Relaxed structures: RuAl(110) on ZrO2(001) (baddeleyite structure)

The metal film is strained to fit the substrate, and the learned potential PET-MAD placed it. DFT then relaxed the substrate's upper half and the film's two nearest planes, with the rest of the film rigid.

The substrate's slab alone (48 O and 24 Zr atoms), relaxed in r2SCAN+rVV10:
72
Lattice="0 5.2324 0 -15.392 0 0 0 0 28.946" pbc="T T F"
O -13.89 1.522 5.5
O -8.759 1.522 5.5
O -3.629 1.522 5.5
O -11.561 4.196 5.853
O -6.431 4.196 5.853
O -1.3 4.196 5.853
Zr -15.112 0.241 6.418
Zr -9.981 0.241 6.418
Zr -4.851 0.241 6.418
Zr -12.736 2.785 6.655
Zr -7.605 2.785 6.655
Zr -2.474 2.785 6.655
O -11.226 1.551 7.164
O -6.096 1.551 7.164
O -0.965 1.551 7.164
O -14.319 3.913 7.59
O -9.188 3.913 7.59
O -4.058 3.913 7.59
O -13.962 1.223 8.071
O -8.831 1.223 8.071
O -3.7 1.223 8.071
O -11.979 3.55 8.598
O -6.849 3.55 8.598
O -1.718 3.55 8.598
Zr -10.307 2.394 9.004
Zr -5.176 2.394 9.004
Zr -0.045 2.394 9.004
Zr -13.178 4.996 9.369
Zr -8.047 4.996 9.369
Zr -2.917 4.996 9.369
O -11.52 0.945 9.763
O -6.389 0.945 9.763
O -1.259 0.945 9.763
O -14.768 3.881 10.402
O -9.638 3.881 10.402
O -4.507 3.881 10.402
O -14.315 1.329 10.714
O -9.185 1.329 10.714
O -4.054 1.329 10.714
O -12.39 4.274 11.239
O -7.26 4.274 11.239
O -2.129 4.274 11.239
Zr -10.753 0.237 11.675
Zr -5.622 0.237 11.675
Zr -0.491 0.237 11.675
Zr -13.614 2.849 12.033
Zr -8.484 2.849 12.033
Zr -3.353 2.849 12.033
O -11.955 1.673 12.448
O -6.824 1.673 12.448
O -1.694 1.673 12.448
O -15.086 4.016 12.957
O -9.956 4.016 12.957
O -4.825 4.016 12.957
O -14.745 1.33 13.477
O -9.614 1.33 13.477
O -4.484 1.33 13.477
O -12.686 3.705 13.861
O -7.555 3.705 13.861
O -2.425 3.705 13.861
Zr -11.193 2.454 14.391
Zr -6.062 2.454 14.391
Zr -0.931 2.454 14.391
Zr -13.939 5.005 14.624
Zr -8.808 5.005 14.624
Zr -3.678 5.005 14.624
O -12.371 1.054 15.202
O -7.24 1.054 15.202
O -2.109 1.054 15.202
O -15.166 3.724 15.535
O -10.035 3.724 15.535
O -4.904 3.724 15.535

The strained film alone (24 Al and 24 Ru atoms), relaxed in r2SCAN+rVV10:
48
Lattice="0 5.2324 0 -15.392 0 0 0 0 28.946" pbc="T T F"
Ru -15.143 0.1 17.941
Ru -7.447 0.1 17.941
Ru -12.577 1.844 17.941
Ru -4.881 1.844 17.941
Ru -10.012 3.588 17.941
Ru -2.316 3.588 17.941
Al -10.012 0.972 17.963
Al -2.316 0.972 17.963
Al -15.143 2.716 17.963
Al -7.447 2.716 17.963
Al -12.577 4.46 17.963
Al -4.881 4.46 17.963
Ru -11.294 0.099 19.985
Ru -3.598 0.099 19.985
Al -13.86 0.971 19.974
Al -6.164 0.971 19.974
Ru -8.729 1.843 19.985
Ru -1.033 1.843 19.985
Al -11.294 2.715 19.974
Al -3.598 2.715 19.974
Ru -13.86 3.587 19.985
Ru -6.164 3.587 19.985
Al -8.729 4.459 19.974
Al -1.033 4.459 19.974
Ru -15.143 0.099 22.016
Ru -7.447 0.099 22.016
Al -10.012 0.971 22.016
Al -2.316 0.971 22.016
Ru -12.577 1.843 22.016
Ru -4.881 1.843 22.016
Al -15.143 2.715 22.016
Al -7.447 2.715 22.016
Ru -10.012 3.587 22.016
Ru -2.316 3.587 22.016
Al -12.577 4.459 22.016
Al -4.881 4.459 22.016
Ru -11.294 0.099 24.121
Ru -3.599 0.099 24.121
Al -13.86 0.971 24.121
Al -6.164 0.971 24.121
Ru -8.729 1.843 24.121
Ru -1.033 1.843 24.121
Al -11.295 2.715 24.121
Al -3.599 2.715 24.121
Ru -13.86 3.587 24.121
Ru -6.164 3.587 24.121
Al -8.729 4.459 24.121
Al -1.033 4.459 24.121
